Relaxed crystal structures

ScInS3 (R3c), relaxed in r2SCAN+rVV10:
{"group": "R3c", "cell": {"a": 6.517, "c": 17.599}, "sites": [["Sc", "6a", 0, 0, 0], ["In", "6a", 0, 0, 0.201], ["S", "18b", 0.0113, 0.6996, 0.0943]]}

ScInS3 (R3m), relaxed in r2SCAN+rVV10:
{"group": "R3m", "cell": {"a": 3.835, "c": 27.404}, "sites": [["Sc", "3a", 0, 0, 0.7113], ["In", "3a", 0, 0, 0.5209], ["S", "3a", 0, 0, 0.0006], ["S", "3a", 0, 0, 0.4331], ["S", "3a", 0, 0, 0.2283]]}

ScInTe3 (R3c), relaxed in r2SCAN+rVV10:
{"group": "R3c", "cell": {"a": 7.373, "c": 19.93}, "sites": [["Sc", "6a", 0, 0, 0], ["In", "6a", 0, 0, 0.1956], ["Te", "18b", 0.0144, 0.6973, 0.0904]]}
